Relaxed crystal structures

CePd2Ga3 (P6/mmm), relaxed in r2SCAN+rVV10:
{"group": "P6/mmm", "cell": {"a": 5.355, "c": 4.275}, "sites": [["Ce", "1a", 0, 0, 0], ["Pd", "2c", "1/3", "2/3", 0], ["Ga", "3g", 0.5, 0, 0.5]]}

LaPdGa3 (I-4m2), relaxed in r2SCAN+rVV10:
{"group": "I-4m2", "cell": {"a": 4.282, "c": 10.591}, "sites": [["La", "2a", 0, 0, 0], ["Pd", "2c", 0, 0.5, 0.25], ["Ga", "2d", 0, 0.5, 0.75], ["Ga", "4e", 0, 0, 0.3816]]}

SrPd (Cmcm), relaxed in r2SCAN+rVV10:
{"group": "Cmcm", "cell": {"a": 4.213, "b": 11.262, "c": 4.483}, "sites": [["Sr", "4c", 0, 0.1394, 0.25], ["Pd", "4c", 0, 0.4284, 0.25]]}

Li2PdGa (F-43m), relaxed in r2SCAN+rVV10:
{"group": "F-43m", "cell": {"a": 6.022}, "sites": [["Li", "4a", 0, 0, 0], ["Li", "4c", 0.25, 0.25, 0.25], ["Pd", "4b", 0.5, 0.5, 0.5], ["Ga", "4d", 0.75, 0.75, 0.75]]}

SrPdSn3 (I4mm), relaxed in r2SCAN+rVV10:
{"group": "I4mm", "cell": {"a": 4.806, "c": 11.229}, "sites": [["Sr", "2a", 0, 0, 0], ["Pd", "2a", 0, 0, 0.3535], ["Sn", "2a", 0, 0, 0.5848], ["Sn", "4b", 0, 0.5, 0.2497]]}

LiPdGa2 (Fm-3m), relaxed in r2SCAN+rVV10:
{"group": "Fm-3m", "cell": {"a": 6.083}, "sites": [["Li", "4a", 0, 0, 0], ["Pd", "4b", 0.5, 0.5, 0.5], ["Ga", "8c", 0.25, 0.25, 0.25]]}
